Relaxed structures from a DFT study of these cases:
- MoCl5 adsorbed on a full inhibitor layer of acetic acid (bound by AcOH → C2H3O2* + ½ H2; 6.7 per nm²) on bare Cu(111)
- the reaction [C2H3O2]* + MoCl5 → Cl* + [C2H3O2]MoCl4* at a full inhibitor layer of acetic acid (bound by AcOH → C2H3O2* + ½ H2; 6.7 per nm²) on bare Cu(111)
- the reaction MoCl5 → MoCl4* + Cl* at a full inhibitor layer of acetic acid (bound by AcOH → C2H3O2* + ½ H2; 6.7 per nm²) on bare Cu(111)
- MoCl5 adsorbed on a full inhibitor layer of acetic acid (bound by AcOH → C2H3O2* + ½ H2; 6.7 per nm²), less one molecule per cell, on bare Cu(111)
- the reaction MoCl5 → MoCl4* + Cl* at a full inhibitor layer of acetic acid (bound by AcOH → C2H3O2* + ½ H2; 6.7 per nm²), less one molecule per cell, on bare Cu(111)
- the reaction [C2H3O2]* + MoCl5 → Cl* + [C2H3O2]MoCl4* at a full inhibitor layer of acetic acid (bound by AcOH → C2H3O2* + ½ H2; 6.7 per nm²), less one molecule per cell, on bare Cu(111)
- the reaction MoCl5 → MoCl5* (between the inhibitors) at a full inhibitor layer of acetic acid (bound by AcOH → C2H3O2* + ½ H2; 6.7 per nm²), less one molecule per cell, on bare Cu(111)

They can include metastable forms and reference structures, such as a clean host or a free molecule. Learned potentials proposed many of the starting structures, and made any amorphous part.

A slab (C20Cl5Cu108H30MoO20, net moment 2 μB), relaxed in r2SCAN+rVV10 with the first 54 atoms held:
184
Lattice="13.0813 0 0 -6.5407 11.3288 0 0 0 27.5" pbc="T T F"
Cu 2.907 0 6
Cu 7.267 0 6
Cu 11.628 0 6
Cu 0.727 1.259 6
Cu 5.087 1.259 6
Cu 9.448 1.259 6
Cu -1.454 2.518 6
Cu 2.907 2.518 6
Cu 7.267 2.518 6
Cu 0.727 3.776 6
Cu 5.087 3.776 6
Cu 9.448 3.776 6
Cu -1.454 5.035 6
Cu 2.907 5.035 6
Cu 7.267 5.035 6
Cu -3.634 6.294 6
Cu 0.727 6.294 6
Cu 5.087 6.294 6
Cu -1.454 7.553 6
Cu 2.907 7.553 6
Cu 7.267 7.553 6
Cu -3.634 8.811 6
Cu 0.727 8.811 6
Cu 5.087 8.811 6
Cu -5.814 10.07 6
Cu -1.453 10.07 6
Cu 2.907 10.07 6
Cu 1.454 0 8.055
Cu 5.814 0 8.055
Cu 10.174 0 8.055
Cu -0.727 1.259 8.055
Cu 3.634 1.259 8.055
Cu 7.994 1.259 8.055
Cu 1.454 2.518 8.055
Cu 5.814 2.518 8.055
Cu 10.174 2.518 8.055
Cu -0.727 3.776 8.055
Cu 3.634 3.776 8.055
Cu 7.994 3.776 8.055
Cu -2.907 5.035 8.055
Cu 1.454 5.035 8.055
Cu 5.814 5.035 8.055
Cu -0.727 6.294 8.055
Cu 3.634 6.294 8.055
Cu 7.994 6.294 8.055
Cu -2.907 7.553 8.055
Cu 1.454 7.553 8.055
Cu 5.814 7.553 8.055
Cu -5.087 8.811 8.055
Cu -0.727 8.811 8.055
Cu 3.634 8.811 8.055
Cu -2.907 10.07 8.055
Cu 1.454 10.07 8.055
Cu 5.814 10.07 8.055
Cu 2.169 1.243 10.146
Cu 10.882 1.234 10.114
Cu 6.508 1.262 10.115
Cu 0.003 2.498 10.118
Cu 8.713 2.487 10.112
Cu 2.169 3.728 10.082
Cu 6.549 3.747 10.115
Cu 10.896 3.777 10.08
Cu -0.015 5.015 10.109
Cu 4.373 5.001 10.078
Cu 8.711 5.024 10.067
Cu -2.196 6.288 10.095
Cu 2.158 6.263 10.073
Cu 6.539 6.286 10.125
Cu 4.366 7.534 10.108
Cu 8.7 7.542 10.116
Cu 0.003 7.552 10.077
Cu -2.21 8.806 10.109
Cu 2.193 8.783 10.078
Cu -0.017 10.053 10.069
Cu 4.359 10.063 10.14
Cu -2.214 11.322 10.138
Cu 2.183 11.305 10.105
Cu 4.35 2.487 10.162
Cu 6.537 8.798 10.153
Cu -4.397 10.055 10.169
Cu 6.521 11.318 10.178
Cu 11.604 2.528 12.043
Cu 2.918 4.991 12.018
Cu 5.131 3.733 12.14
Cu 9.453 3.723 12.07
Cu 0.732 3.788 12.139
Cu -1.466 5.032 12.14
Cu 7.279 5.002 12.113
Cu 5.072 6.245 12.121
Cu 0.717 6.302 12.117
Cu 9.454 6.272 12.114
Cu 2.897 7.445 12.072
Cu -1.434 7.554 12.078
Cu 0.746 8.835 12.08
Cu 5.026 8.783 12.141
Cu -1.439 10.042 12.093
Cu 2.871 10.028 12.145
Cu 0.703 11.322 12.053
Cu 11.539 0.023 12.238
Cu 5.102 1.217 12.242
Cu 9.393 1.207 12.198
Cu 0.707 1.271 12.185
Cu 2.93 2.523 12.194
Cu 7.271 2.477 12.212
Cu 7.243 7.526 12.195
Cu -3.637 8.767 12.164
Cu -3.668 11.302 12.179
Cu 7.189 10.056 12.253
O -0.299 7.19 13.78
O 1.844 9.287 13.814
O 11.442 2.68 13.927
Cl 8.777 4.876 13.89
O 8.212 1.804 13.963
O 5.751 3.917 13.992
O 1.189 4.399 13.972
O 5.001 6.025 14.039
O 2.562 7.189 14.023
O -1.164 10.007 13.992
O 2.697 0.044 14.11
O 0.891 1.368 14.132
O 3.04 3.143 14.09
O -1.482 5.333 14.101
O -3.53 8.294 14.057
O 4.845 8.961 14.061
O 11.143 0.48 14.179
O 5.334 0.913 14.188
O 7.471 7.464 14.157
O 6.807 10.027 14.202
C -0.897 6.335 14.54
C 2.186 8.267 14.523
C 11.361 1.641 14.634
C 2.176 3.906 14.599
C 5.489 5.003 14.593
C 1.815 0.724 14.702
C 8.536 7.868 14.689
C 5.784 9.501 14.712
C -1.261 11.076 14.667
H 1.228 10.875 15.038
C 8.145 1.626 15.233
C 8.251 0.228 15.728
H 2.77 11.289 15.723
O 8.052 2.58 16.048
C 2.341 4.311 16.034
C 5.807 5.09 16.046
H 2.713 5.338 16.028
C -0.864 6.592 16.011
C 2.11 8.402 16.009
C 11.501 1.877 16.103
H 6.896 5.098 16.138
C -1.451 10.88 16.14
C 1.912 0.801 16.198
H -1.144 7.629 16.2
C -4.434 7.849 16.184
C 5.642 9.5 16.207
H -0.706 2.51 16.253
H 1.12 8.753 16.298
H 2.83 9.152 16.332
H -2.427 10.412 16.272
H 10.639 2.452 16.441
H 0.159 6.454 16.365
H 2.851 1.294 16.455
H 3.059 3.676 16.546
H 1.378 4.3 16.544
H -1.523 5.903 16.534
H 5.392 5.995 16.482
H -3.54 7.299 16.472
H 2.337 7.458 16.497
H 5.461 8.481 16.549
H -4.312 8.875 16.536
H 4.771 10.101 16.473
H -0.705 10.184 16.521
H 1.078 1.348 16.627
H 5.451 4.201 16.56
H 7.775 7.399 16.647
H -4.592 11.125 16.616
H 7.864 0.126 16.736
H 5.14 0.489 16.683
H 11.582 0.959 16.675
H 6.519 9.912 16.697
Cl 9.213 4.748 17.624
Cl 5.895 2.362 18.24
Mo 8.115 2.853 18.24
Cl 9.439 1.082 18.687
Cl 8.057 3.497 20.449

A slab (C20Cl5Cu108H30MoO20, net moment 2 μB), relaxed in r2SCAN+rVV10 with the first 54 atoms held:
184
Lattice="13.0813 0 0 -6.5407 11.3288 0 0 0 27.5" pbc="T T F"
Cu 2.907 0 6
Cu 7.267 0 6
Cu 11.628 0 6
Cu 0.727 1.259 6
Cu 5.087 1.259 6
Cu 9.448 1.259 6
Cu -1.454 2.518 6
Cu 2.907 2.518 6
Cu 7.267 2.518 6
Cu 0.727 3.776 6
Cu 5.087 3.776 6
Cu 9.448 3.776 6
Cu -1.454 5.035 6
Cu 2.907 5.035 6
Cu 7.267 5.035 6
Cu -3.634 6.294 6
Cu 0.727 6.294 6
Cu 5.087 6.294 6
Cu -1.454 7.553 6
Cu 2.907 7.553 6
Cu 7.267 7.553 6
Cu -3.634 8.811 6
Cu 0.727 8.811 6
Cu 5.087 8.811 6
Cu -5.814 10.07 6
Cu -1.453 10.07 6
Cu 2.907 10.07 6
Cu 1.454 0 8.055
Cu 5.814 0 8.055
Cu 10.174 0 8.055
Cu -0.727 1.259 8.055
Cu 3.634 1.259 8.055
Cu 7.994 1.259 8.055
Cu 1.454 2.518 8.055
Cu 5.814 2.518 8.055
Cu 10.174 2.518 8.055
Cu -0.727 3.776 8.055
Cu 3.634 3.776 8.055
Cu 7.994 3.776 8.055
Cu -2.907 5.035 8.055
Cu 1.454 5.035 8.055
Cu 5.814 5.035 8.055
Cu -0.727 6.294 8.055
Cu 3.634 6.294 8.055
Cu 7.994 6.294 8.055
Cu -2.907 7.553 8.055
Cu 1.454 7.553 8.055
Cu 5.814 7.553 8.055
Cu -5.087 8.811 8.055
Cu -0.727 8.811 8.055
Cu 3.634 8.811 8.055
Cu -2.907 10.07 8.055
Cu 1.454 10.07 8.055
Cu 5.814 10.07 8.055
Cu 2.177 1.242 10.105
Cu 10.887 1.227 10.12
Cu -0.014 2.499 10.107
Cu 4.353 2.502 10.132
Cu 8.699 2.484 10.133
Cu 2.145 3.749 10.086
Cu 6.542 3.74 10.116
Cu 10.88 3.759 10.098
Cu -0.032 5.037 10.106
Cu 4.355 5 10.087
Cu 8.715 5.021 10.079
Cu 2.171 6.248 10.082
Cu -2.204 6.295 10.116
Cu 6.53 6.284 10.103
Cu -0.006 7.55 10.109
Cu 4.35 7.533 10.08
Cu 8.704 7.531 10.12
Cu -2.193 8.781 10.131
Cu 2.19 8.793 10.077
Cu 6.544 8.821 10.132
Cu -4.357 10.044 10.146
Cu 0.007 10.067 10.104
Cu 4.36 10.074 10.089
Cu -2.185 11.308 10.092
Cu 6.535 11.311 10.145
Cu 6.517 1.248 10.158
Cu 2.169 11.313 10.156
Cu 0.738 1.274 12.124
Cu 2.871 2.519 12.125
Cu 11.6 2.496 12.083
Cu 9.406 3.731 12.112
Cu 0.644 3.809 12.111
Cu -1.51 5.029 12.113
Cu 2.914 4.953 12.097
Cu 7.232 5.024 12.088
Cu 0.736 6.278 12.126
Cu 5.047 6.265 12.085
Cu 2.887 7.462 12.064
Cu 7.202 7.553 12.138
Cu 5.063 8.783 12.071
Cu 0.769 8.854 12.095
Cu -1.425 10.026 12.072
Cu 2.919 10.048 12.128
Cu -3.621 11.304 12.128
Cu 7.257 0.013 12.213
Cu 5.022 1.228 12.187
Cu 9.438 1.223 12.2
Cu 5.124 3.736 12.151
Cu 9.403 6.254 12.153
Cu -1.403 7.516 12.175
Cu -3.625 8.726 12.189
Cu -5.774 10.077 12.234
Cu 5.101 11.302 12.185
Cu 7.239 2.48 12.259
O 2.847 3.671 13.806
O 1.905 6.754 13.812
O 3.967 9.106 13.783
O 3.859 0.565 13.929
O 0.989 1.324 14.048
O 6.89 1.373 13.978
O 11.553 2.491 13.983
Cl 8.463 4.749 13.97
O -1.806 5.179 14.021
O 4.748 6.161 13.992
O 1.177 8.849 14.021
O -1.445 10.034 14
O 9.564 1.487 14.141
O 5.463 4.036 14.058
O 0.689 4.142 14.076
O -1.049 7.273 14.108
O 7.151 7.686 14.085
O -3.739 8.16 14.088
O -5.368 10.431 14.181
O 5.074 10.988 14.196
C 1.809 3.865 14.54
C 1.562 7.769 14.516
C 10.586 2.042 14.643
C 5.131 5.121 14.605
C -1.473 6.214 14.65
C 4.561 9.922 14.582
C -2.159 10.901 14.551
C 1.05 0.248 14.698
C 8.243 7.919 14.671
H 0.46 10.475 15.147
C 7.145 1.288 15.235
C 0.825 11.253 15.803
H 1.906 11.135 15.912
O 7.222 2.292 15.993
C 2.015 3.801 16.019
C 1.65 7.613 16
C 4.609 9.526 16.023
C -2.45 10.73 16.003
C 10.642 2.201 16.126
C 5.234 5.223 16.092
C -1.603 6.156 16.144
H 4.944 8.489 16.082
H -3.442 10.281 16.064
C 0.949 0.373 16.192
C 8.24 7.835 16.167
H 2.797 3.082 16.259
H 6.261 5.51 16.324
H 1.005 6.789 16.302
H 2.673 7.344 16.265
H -0.004 0.852 16.419
H -1.482 2.62 16.427
H 9.842 2.88 16.423
H 2.357 4.782 16.359
H -2.605 5.803 16.392
H 8.159 6.782 16.443
H 3.603 9.576 16.443
H 4.075 0.357 16.519
H 1.083 3.558 16.525
H -0.906 5.409 16.53
H 4.566 5.99 16.479
H 1.348 8.523 16.513
H -1.735 10.048 16.455
H 1.738 1.023 16.565
H 10.46 1.247 16.62
H 5.042 4.262 16.559
H -1.415 7.124 16.602
H -3.928 8.236 16.597
H 7.364 8.344 16.567
H 5.264 10.18 16.591
H -5.535 10.735 16.687
H 0.386 11.173 16.795
Cl 8.309 4.532 17.703
Cl 4.998 2.131 18.046
Mo 7.228 2.589 18.175
Cl 8.616 0.883 18.675
Cl 7.021 3.177 20.398

A slab (C18Cl5Cu108H27MoO18, net moment 1.8 μB), relaxed in r2SCAN+rVV10 with the first 54 atoms held:
177
Lattice="13.0813 0 0 -6.5407 11.3288 0 0 0 27.5" pbc="T T F"
Cu 2.907 0 6
Cu 7.267 0 6
Cu 11.628 0 6
Cu 0.727 1.259 6
Cu 5.087 1.259 6
Cu 9.448 1.259 6
Cu -1.454 2.518 6
Cu 2.907 2.518 6
Cu 7.267 2.518 6
Cu 0.727 3.776 6
Cu 5.087 3.776 6
Cu 9.448 3.776 6
Cu -1.454 5.035 6
Cu 2.907 5.035 6
Cu 7.267 5.035 6
Cu -3.634 6.294 6
Cu 0.727 6.294 6
Cu 5.087 6.294 6
Cu -1.454 7.553 6
Cu 2.907 7.553 6
Cu 7.267 7.553 6
Cu -3.634 8.811 6
Cu 0.727 8.811 6
Cu 5.087 8.811 6
Cu -5.814 10.07 6
Cu -1.453 10.07 6
Cu 2.907 10.07 6
Cu 1.454 0 8.055
Cu 5.814 0 8.055
Cu 10.174 0 8.055
Cu -0.727 1.259 8.055
Cu 3.634 1.259 8.055
Cu 7.994 1.259 8.055
Cu 1.454 2.518 8.055
Cu 5.814 2.518 8.055
Cu 10.174 2.518 8.055
Cu -0.727 3.776 8.055
Cu 3.634 3.776 8.055
Cu 7.994 3.776 8.055
Cu -2.907 5.035 8.055
Cu 1.454 5.035 8.055
Cu 5.814 5.035 8.055
Cu -0.727 6.294 8.055
Cu 3.634 6.294 8.055
Cu 7.994 6.294 8.055
Cu -2.907 7.553 8.055
Cu 1.454 7.553 8.055
Cu 5.814 7.553 8.055
Cu -5.087 8.811 8.055
Cu -0.727 8.811 8.055
Cu 3.634 8.811 8.055
Cu -2.907 10.07 8.055
Cu 1.454 10.07 8.055
Cu 5.814 10.07 8.055
Cu 6.51 1.237 10.065
Cu 10.902 1.22 10.124
Cu 0.009 2.503 10.134
Cu 8.738 2.498 10.077
Cu 2.156 3.745 10.098
Cu 6.53 3.758 10.063
Cu 10.883 3.773 10.125
Cu -0.025 5.016 10.129
Cu 4.36 5.018 10.09
Cu 8.705 5.005 10.123
Cu -2.201 6.281 10.113
Cu 2.15 6.287 10.114
Cu 6.534 6.278 10.11
Cu -0.003 7.549 10.084
Cu 4.346 7.517 10.11
Cu -4.357 7.553 10.096
Cu -2.187 8.81 10.134
Cu 2.189 8.783 10.078
Cu 6.56 8.794 10.102
Cu -0.019 10.055 10.079
Cu 4.352 10.061 10.086
Cu -2.207 11.319 10.137
Cu 2.177 11.315 10.086
Cu 6.544 11.313 10.149
Cu 2.172 1.255 10.154
Cu 4.339 2.499 10.153
Cu -4.372 10.061 10.164
Cu 7.267 2.471 12.009
Cu 2.903 5.031 12.041
Cu 5.079 8.776 12.041
Cu 7.261 0.018 12.06
Cu 9.448 1.225 12.135
Cu 11.612 2.488 12.095
Cu 5.094 3.771 12.123
Cu 7.241 4.953 12.12
Cu 0.724 6.296 12.143
Cu 9.413 6.259 12.109
Cu -1.426 7.541 12.102
Cu 7.259 7.512 12.124
Cu 0.746 8.827 12.066
Cu 2.916 10.033 12.089
Cu 2.892 0.006 12.175
Cu 0.688 1.256 12.195
Cu 5.114 1.264 12.174
Cu 2.912 2.555 12.214
Cu 9.423 3.716 12.192
Cu 0.692 3.786 12.179
Cu -1.532 4.991 12.176
Cu 5.064 6.303 12.171
Cu 2.915 7.502 12.186
Cu -3.581 8.791 12.18
Cu 7.252 10.004 12.202
Cu -1.418 10.067 12.155
Cu 5.06 11.291 12.188
O 1.724 9.627 13.729
O 6.177 4.215 13.821
O 8.225 6.722 13.8
O -0.284 7.071 13.799
O 8.938 1.262 14.013
O 4.826 10.583 14.034
O 2.764 0.101 14.1
O 5.516 1.118 14.089
O 0.799 1.179 14.134
O 3.033 3.227 14.105
O 9.038 3.503 14.102
O 1.045 4.265 14.066
O -1.682 5.358 14.124
O -3.484 8.452 14.14
O 6.827 9.576 14.105
O -1.134 10.204 14.074
O 5.185 6.188 14.162
O 2.758 7.703 14.192
C 8.805 2.373 14.619
C 5.728 5.146 14.592
C -0.948 6.267 14.568
C -4.217 7.539 14.576
C 2.175 8.745 14.558
C 5.75 9.967 14.647
C 1.782 0.619 14.703
C 2.095 3.879 14.657
C -1.102 11.319 14.665
H 7.176 2.3 15.914
C 8.265 2.315 16.009
C -0.829 6.501 16.035
C 8.714 7.323 16.042
C 1.953 9.038 16.004
C 2.245 4.27 16.098
C 5.887 4.933 16.061
H 2.492 5.336 16.124
H 4.983 8.688 16.126
C 5.527 9.637 16.091
C 1.801 0.578 16.199
H 0.875 9.055 16.18
H 2.339 10.035 16.225
C -1.118 11.306 16.165
Cl -1.402 2.54 16.304
H 5.47 3.961 16.327
H 6.951 4.899 16.3
H 9.125 6.344 16.306
H 0.227 6.492 16.309
H 7.652 7.307 16.29
H -1.21 7.503 16.252
H 8.58 1.397 16.501
H -1.675 10.443 16.524
H -4.38 10.935 16.535
H -0.09 11.235 16.528
H 0.825 0.798 16.622
H 4.993 0.899 16.55
H 2.513 1.327 16.555
H 8.569 3.182 16.591
H 3.043 3.712 16.58
H 1.303 4.125 16.625
H 5.401 5.724 16.627
H -1.382 5.759 16.605
H -3.859 8.1 16.608
H 2.424 8.295 16.642
H 6.472 9.514 16.613
H 4.932 10.407 16.577
Cl 9.98 4.661 18.219
Mo 11.314 2.692 18.534
Cl 12.572 0.734 18.92
Cl 9.509 1.692 19.459
Cl -0.268 3.929 19.676

A slab (C18Cl5Cu108H27MoO18, net moment 1.9 μB), relaxed in r2SCAN+rVV10 with the first 54 atoms held:
177
Lattice="13.0813 0 0 -6.5407 11.3288 0 0 0 27.5" pbc="T T F"
Cu 2.907 0 6
Cu 7.267 0 6
Cu 11.628 0 6
Cu 0.727 1.259 6
Cu 5.087 1.259 6
Cu 9.448 1.259 6
Cu -1.454 2.518 6
Cu 2.907 2.518 6
Cu 7.267 2.518 6
Cu 0.727 3.776 6
Cu 5.087 3.776 6
Cu 9.448 3.776 6
Cu -1.454 5.035 6
Cu 2.907 5.035 6
Cu 7.267 5.035 6
Cu -3.634 6.294 6
Cu 0.727 6.294 6
Cu 5.087 6.294 6
Cu -1.454 7.553 6
Cu 2.907 7.553 6
Cu 7.267 7.553 6
Cu -3.634 8.811 6
Cu 0.727 8.811 6
Cu 5.087 8.811 6
Cu -5.814 10.07 6
Cu -1.453 10.07 6
Cu 2.907 10.07 6
Cu 1.454 0 8.055
Cu 5.814 0 8.055
Cu 10.174 0 8.055
Cu -0.727 1.259 8.055
Cu 3.634 1.259 8.055
Cu 7.994 1.259 8.055
Cu 1.454 2.518 8.055
Cu 5.814 2.518 8.055
Cu 10.174 2.518 8.055
Cu -0.727 3.776 8.055
Cu 3.634 3.776 8.055
Cu 7.994 3.776 8.055
Cu -2.907 5.035 8.055
Cu 1.454 5.035 8.055
Cu 5.814 5.035 8.055
Cu -0.727 6.294 8.055
Cu 3.634 6.294 8.055
Cu 7.994 6.294 8.055
Cu -2.907 7.553 8.055
Cu 1.454 7.553 8.055
Cu 5.814 7.553 8.055
Cu -5.087 8.811 8.055
Cu -0.727 8.811 8.055
Cu 3.634 8.811 8.055
Cu -2.907 10.07 8.055
Cu 1.454 10.07 8.055
Cu 5.814 10.07 8.055
Cu 2.166 1.243 10.14
Cu 6.504 1.233 10.068
Cu 10.895 1.215 10.115
Cu 0.008 2.494 10.124
Cu 4.34 2.5 10.135
Cu 8.728 2.501 10.074
Cu 2.148 3.748 10.096
Cu 6.536 3.741 10.078
Cu 10.882 3.766 10.112
Cu -0.03 5.009 10.12
Cu 4.357 5.015 10.095
Cu 8.704 5.006 10.114
Cu -2.202 6.282 10.105
Cu 2.16 6.26 10.128
Cu 6.535 6.273 10.1
Cu -0.002 7.536 10.082
Cu 4.35 7.529 10.114
Cu 8.718 7.551 10.09
Cu -2.187 8.804 10.133
Cu 2.184 8.771 10.076
Cu 6.54 8.789 10.12
Cu -0.026 10.044 10.076
Cu 4.336 10.051 10.085
Cu -2.211 11.314 10.134
Cu 2.165 11.308 10.083
Cu 6.544 11.299 10.14
Cu -4.372 10.051 10.157
Cu 7.275 2.437 12.048
Cu 9.461 1.222 12.122
Cu 11.598 2.475 12.088
Cu 5.129 3.759 12.119
Cu 2.917 4.993 12.095
Cu 7.247 4.955 12.113
Cu 0.706 6.278 12.137
Cu 5.078 6.317 12.133
Cu 9.409 6.268 12.099
Cu -1.424 7.538 12.11
Cu 7.269 7.52 12.119
Cu 0.732 8.813 12.069
Cu 5.046 8.802 12.086
Cu 2.863 10.04 12.089
Cu 0.688 11.311 12.051
Cu 2.884 0.005 12.178
Cu 0.677 1.246 12.195
Cu 5.082 1.272 12.169
Cu 2.882 2.525 12.154
Cu 9.434 3.736 12.169
Cu 0.648 3.779 12.171
Cu -1.543 4.995 12.157
Cu 2.895 7.479 12.159
Cu -3.572 8.791 12.179
Cu 7.274 10.002 12.202
Cu -1.43 10.07 12.161
Cu 5.052 11.301 12.164
O 8.327 1.559 13.767
O 6.19 4.284 13.848
O 8.229 6.746 13.821
O -0.292 7.032 13.835
O 1.748 9.579 13.758
O 4.837 10.022 13.826
O 3.047 3.728 13.852
O 2.76 0.106 14.115
O 0.805 1.198 14.139
O 5.35 1.197 14.109
O 9.106 3.623 14.122
O 0.872 4.162 14.121
O -1.748 5.359 14.099
O 5.204 6.273 14.111
O 2.699 7.593 14.143
O -3.41 8.424 14.141
O -1.078 10.283 14.06
O 7 9.607 14.175
C 8.553 2.58 14.533
C 2.135 8.633 14.55
C 2.025 4.022 14.584
C 5.721 5.234 14.578
C -0.976 6.222 14.573
C -4.16 7.526 14.58
C 5.827 9.73 14.6
C 5.407 0.063 14.667
C 1.778 0.625 14.713
H 6.987 2.416 15.896
C 8.076 2.466 15.934
C 2.27 4.249 16.038
C 1.861 8.835 15.998
C 5.509 9.495 16.036
Cl 11.466 2.171 16.068
C 5.816 5.065 16.06
C -0.841 6.365 16.051
C 8.81 7.292 16.052
H 4.95 8.556 16.096
H 0.782 8.945 16.123
C 5.45 0.012 16.166
C 1.784 0.564 16.211
H 2.603 5.286 16.152
H 5.393 4.102 16.344
H 6.869 5.047 16.345
H 9.156 6.28 16.274
H 0.215 6.353 16.318
H -1.236 7.34 16.345
H 7.759 7.351 16.338
H 2.322 9.767 16.334
H 8.442 1.54 16.379
H 3.073 3.605 16.393
H 4.856 10.283 16.418
H 8.401 3.313 16.532
H -1.69 10.503 16.519
H -4.549 10.869 16.523
H -0.058 11.18 16.485
H 0.844 0.912 16.627
H 5.098 0.944 16.602
H 2.596 1.186 16.593
H 1.364 4.096 16.621
H -1.357 5.566 16.575
H 5.304 5.872 16.579
H -3.69 8.019 16.612
H 2.225 8.004 16.595
H 6.41 9.425 16.639
Cl 9.728 0.164 18.08
Mo 11.273 1.995 18.319
Cl -0.272 3.776 18.621
Cl 9.654 3.195 19.346
Cl 12.684 0.582 19.383

A slab (C18Cl5Cu108H27MoO18, net moment 2.2 μB), relaxed in r2SCAN+rVV10 with the first 54 atoms held:
177
Lattice="13.0813 0 0 -6.5407 11.3288 0 0 0 27.5" pbc="T T F"
Cu 2.907 0 6
Cu 7.267 0 6
Cu 11.628 0 6
Cu 0.727 1.259 6
Cu 5.087 1.259 6
Cu 9.448 1.259 6
Cu -1.454 2.518 6
Cu 2.907 2.518 6
Cu 7.267 2.518 6
Cu 0.727 3.776 6
Cu 5.087 3.776 6
Cu 9.448 3.776 6
Cu -1.454 5.035 6
Cu 2.907 5.035 6
Cu 7.267 5.035 6
Cu -3.634 6.294 6
Cu 0.727 6.294 6
Cu 5.087 6.294 6
Cu -1.454 7.553 6
Cu 2.907 7.553 6
Cu 7.267 7.553 6
Cu -3.634 8.811 6
Cu 0.727 8.811 6
Cu 5.087 8.811 6
Cu -5.814 10.07 6
Cu -1.453 10.07 6
Cu 2.907 10.07 6
Cu 1.454 0 8.055
Cu 5.814 0 8.055
Cu 10.174 0 8.055
Cu -0.727 1.259 8.055
Cu 3.634 1.259 8.055
Cu 7.994 1.259 8.055
Cu 1.454 2.518 8.055
Cu 5.814 2.518 8.055
Cu 10.174 2.518 8.055
Cu -0.727 3.776 8.055
Cu 3.634 3.776 8.055
Cu 7.994 3.776 8.055
Cu -2.907 5.035 8.055
Cu 1.454 5.035 8.055
Cu 5.814 5.035 8.055
Cu -0.727 6.294 8.055
Cu 3.634 6.294 8.055
Cu 7.994 6.294 8.055
Cu -2.907 7.553 8.055
Cu 1.454 7.553 8.055
Cu 5.814 7.553 8.055
Cu -5.087 8.811 8.055
Cu -0.727 8.811 8.055
Cu 3.634 8.811 8.055
Cu -2.907 10.07 8.055
Cu 1.454 10.07 8.055
Cu 5.814 10.07 8.055
Cu 2.177 1.233 10.101
Cu 10.886 1.246 10.103
Cu 6.533 1.265 10.069
Cu -0.011 2.486 10.08
Cu 4.341 2.505 10.137
Cu 8.718 2.495 10.093
Cu 2.179 3.756 10.083
Cu 6.51 3.779 10.106
Cu 10.899 3.761 10.148
Cu -0.018 5.029 10.078
Cu 4.336 5.016 10.148
Cu 8.708 5.028 10.104
Cu -2.195 6.265 10.116
Cu 2.183 6.269 10.118
Cu 6.529 6.294 10.141
Cu 4.363 7.53 10.145
Cu 8.698 7.534 10.142
Cu -0.004 7.56 10.069
Cu -2.193 8.791 10.129
Cu 2.195 8.775 10.087
Cu 6.545 8.808 10.147
Cu -4.368 10.032 10.131
Cu 4.349 10.044 10.113
Cu -0.011 10.061 10.087
Cu -2.187 11.3 10.101
Cu 2.162 11.311 10.104
Cu 6.541 11.297 10.103
Cu 0.688 3.751 12.035
Cu 7.236 0.057 12.091
Cu 0.696 1.239 12.109
Cu 5.075 1.26 12.097
Cu 2.862 2.482 12.144
Cu 7.27 2.523 12.079
Cu 9.477 3.724 12.116
Cu 7.24 5.062 12.128
Cu 0.708 6.299 12.064
Cu 9.458 6.259 12.141
Cu -1.432 7.514 12.1
Cu 0.751 8.825 12.061
Cu 2.894 10.063 12.122
Cu -3.598 11.307 12.1
Cu 5.069 11.31 12.1
Cu 9.447 1.225 12.159
Cu 11.626 2.469 12.167
Cu 5.07 3.731 12.192
Cu -1.444 4.961 12.204
Cu 2.82 4.981 12.185
Cu 5.066 6.236 12.178
Cu 2.909 7.477 12.167
Cu 7.237 7.563 12.207
Cu -3.616 8.771 12.173
Cu 5.057 8.829 12.152
Cu -1.427 10.009 12.156
Cu -5.803 10.101 12.205
O 8.112 3.986 13.66
O 1.691 9.469 13.732
O 6.121 0.851 13.759
O -0.316 7.14 13.761
O 3.016 0.006 14.024
O 2.328 2.539 14.026
O 2.124 4.763 14.069
O 4.98 5.984 14.1
O -3.533 6.347 14.088
O 7.025 7.729 14.149
O -3.384 8.575 14.098
O 5.122 8.913 14.078
O -1.066 10.076 14.122
O -5.633 10.596 14.101
O 5.025 3.75 14.171
O -0.964 5.043 14.162
O 2.651 7.509 14.158
Cl -0.782 1.941 14.309
Cl 9.221 0.764 14.4
C 2.173 8.588 14.548
C -0.77 11.208 14.544
C 2.085 3.621 14.626
C -0.519 6.14 14.555
C -4.567 11.008 14.649
C 4.89 4.884 14.711
C -3.427 7.462 14.678
C 6.04 8.301 14.695
C 8.608 4.049 14.843
O 9.752 3.579 15.056
H 7.354 5.579 15.535
C 7.794 4.657 15.918
C 5.765 0.195 15.999
H 0.95 6.338 16.01
C -0.141 6.365 15.979
C 2.158 8.955 15.992
H 5.179 1.103 16.148
Mo 10.508 1.98 16.109
H 0.609 3.353 16.1
C 1.688 3.519 16.064
H 2.897 9.749 16.142
C -4.559 11.105 16.143
H 7.001 3.949 16.163
C 4.576 4.976 16.178
C -3.342 7.456 16.177
C 5.962 8.277 16.19
H 6.784 0.426 16.322
H 3.668 5.57 16.279
H -0.452 7.361 16.29
H 1.186 9.364 16.266
H 1.052 0.229 16.489
H 2.847 0.337 16.488
H 2.168 2.66 16.526
H -2.95 6.509 16.545
H 4.925 8.208 16.513
H -2.731 8.29 16.517
H 4.447 3.994 16.625
H 1.902 4.425 16.619
H -0.548 5.593 16.626
H 6.547 7.457 16.599
H -4.35 7.591 16.573
H 2.411 8.104 16.62
H 6.355 9.223 16.565
H -4.51 10.093 16.552
H -1.186 10.7 16.578
H 5.366 5.514 16.697
H 8.392 4.825 16.809
Cl 11.391 0.026 16.97
Cl 8.637 1.876 17.522
Cl -1.483 3.41 17.58
